Relaxed structures from a DFT study of P on Si's site next to interstitial H in Si2N2O (Cmc21)

They can include metastable forms, forms that only their symmetry keeps from distorting, and reference structures, such as a clean host or a free molecule. Many lattices were held, and may come from another functional. Learned potentials proposed many of the starting structures, and made any amorphous part.

A supercell with the defect (1 H, 64 N, 32 O, 1 P and 63 Si atoms, charge +1, net moment 1 μB), relaxed in HSE06:
161
Lattice="4.4423 8.2515 -9.7118 -4.4423 -8.2515 -9.7118 -13.327 -2.7505 0" pbc="T T T"
N -1.92 -0.689 -18.671
P -11.718 -3.543 -16.993
Si -10.426 -0.818 -17.01
Si -7.295 -0.825 -16.998
Si -1.565 -0.803 -17.005
O -13.239 -3.78 -16.775
O -8.873 -1.162 -16.755
N -11.353 -2.12 -16.26
N -6.383 -2.067 -16.242
N -2.406 -2.077 -16.233
N -6.936 0.682 -16.242
N -1.944 0.685 -16.243
Si -10.463 -4.656 -14.559
Si -7.3 -4.665 -14.578
Si -11.76 -1.925 -14.552
Si -5.999 -1.92 -14.573
Si -2.842 -1.926 -14.567
Si -10.455 0.824 -14.568
Si -7.305 0.828 -14.569
Si -1.583 0.836 -14.565
O -8.889 -4.338 -14.396
O -4.419 -1.61 -14.362
O 0.001 1.159 -14.376
O -8.883 1.135 -14.336
N -10.835 -6.167 -13.831
N -11.392 -3.429 -13.812
N -6.391 -3.423 -13.812
N -2.481 -3.432 -13.808
N -10.824 -0.694 -13.825
N -6.916 -0.677 -13.815
N -1.935 -0.674 -13.81
N -6.397 2.078 -13.806
N -2.495 2.076 -13.809
Si -10.459 -6.326 -12.147
Si -7.314 -6.325 -12.145
Si -11.76 -3.579 -12.128
Si -6.014 -3.58 -12.141
Si -2.869 -3.582 -12.139
Si -10.452 -0.836 -12.143
Si -7.302 -0.833 -12.147
Si -1.577 -0.826 -12.133
Si -6.018 1.924 -12.139
Si -2.87 1.93 -12.135
Si -1.572 4.677 -12.139
Si 1.572 4.668 -12.143
O -8.888 -6.647 -11.915
O -13.33 -3.897 -11.895
O -4.441 -3.905 -11.904
O -8.878 -1.151 -11.915
O -4.445 1.623 -11.892
O 0 4.35 -11.902
N -15.277 -7.58 -11.38
N -11.383 -7.565 -11.392
N -10.83 -4.82 -11.39
N -6.938 -4.821 -11.386
N -11.38 -2.071 -11.386
N -6.385 -2.073 -11.384
N -2.494 -2.074 -11.383
N -10.837 0.67 -11.394
N -6.926 0.674 -11.389
N -1.954 0.682 -11.382
N -6.406 3.431 -11.362
N -2.497 3.438 -11.38
N 1.952 6.175 -11.386
Si -16.203 -10.152 -9.704
Si -14.894 -7.416 -9.715
Si -11.747 -7.422 -9.715
Si -6.023 -7.421 -9.718
Si -10.458 -4.671 -9.713
Si -7.314 -4.67 -9.715
Si -11.76 -1.923 -9.712
Si -6.011 -1.927 -9.712
Si -2.868 -1.925 -9.711
Si -10.46 0.815 -9.723
Si -7.312 0.814 -9.726
Si -1.578 0.828 -9.71
Si -5.997 3.562 -9.708
Si -2.862 3.586 -9.708
Si -1.559 6.333 -9.713
Si 1.583 6.32 -9.715
O -13.322 -7.113 -9.466
O -4.443 -7.12 -9.454
O -8.886 -4.352 -9.474
O -4.44 -1.608 -9.466
O -8.883 1.133 -9.511
O -0.005 1.153 -9.473
O -4.443 3.917 -9.455
O 0.015 6.653 -9.464
N -15.269 -8.933 -8.953
N -11.37 -8.93 -8.959
N -10.83 -6.179 -8.959
N -6.937 -6.181 -8.958
N -11.386 -3.432 -8.959
N -6.392 -3.431 -8.956
N -2.492 -3.436 -8.954
N -10.832 -0.685 -8.956
N -6.927 -0.678 -8.955
N -1.95 -0.681 -8.956
N -6.402 2.071 -8.958
N -2.508 2.071 -8.956
N -1.934 4.823 -8.957
N 1.965 4.816 -8.958
N -6.92 4.827 -8.874
Si -10.458 -6.326 -7.286
Si -7.316 -6.32 -7.286
Si -11.758 -3.581 -7.286
Si -6.017 -3.578 -7.284
Si -2.875 -3.585 -7.285
Si -10.458 -0.837 -7.284
Si -7.306 -0.829 -7.286
Si -1.579 -0.83 -7.285
Si -6.031 1.923 -7.298
Si -2.866 1.938 -7.281
H -8.906 2.083 -7.268
Si -1.55 4.684 -7.287
Si 1.605 4.674 -7.284
O -8.884 -6.65 -7.043
O -13.332 -3.886 -7.04
O -4.445 -3.906 -7.044
O -8.879 -1.132 -7.044
O -4.459 1.7 -7.019
O 0.027 4.403 -7.038
N -6.45 3.487 -6.559
N -15.292 -7.598 -6.525
N -10.837 -4.822 -6.527
N -6.939 -4.819 -6.526
N -11.372 -2.079 -6.524
N -6.387 -2.068 -6.528
N -2.488 -2.084 -6.528
N -10.847 0.66 -6.515
N -6.92 0.684 -6.523
N -1.978 0.674 -6.528
N -2.458 3.435 -6.53
Si -10.461 -4.67 -4.857
Si -7.316 -4.667 -4.855
Si -11.761 -1.926 -4.856
Si -6.01 -1.925 -4.856
Si -2.866 -1.928 -4.858
Si -7.31 0.821 -4.852
Si -1.583 0.828 -4.86
Si -10.461 0.814 -4.847
O -8.889 -4.351 -4.614
O -4.438 -1.608 -4.618
O -8.883 1.133 -4.618
O -0.008 1.146 -4.628
N -11.383 -3.43 -4.092
N -6.393 -3.428 -4.098
N -2.493 -3.438 -4.103
N -10.841 -0.689 -4.086
N -6.927 -0.678 -4.098
N -1.949 -0.681 -4.101
N -2.501 2.077 -4.105
Si -11.76 -3.581 -2.425
Si -10.451 -0.836 -2.419
Si -7.306 -0.829 -2.427
Si -1.578 -0.828 -2.431
O -13.331 -3.888 -2.174
O -8.879 -1.155 -2.185
N -6.379 -2.065 -1.671
N -1.952 0.681 -1.674
N -11.362 -2.089 -1.641
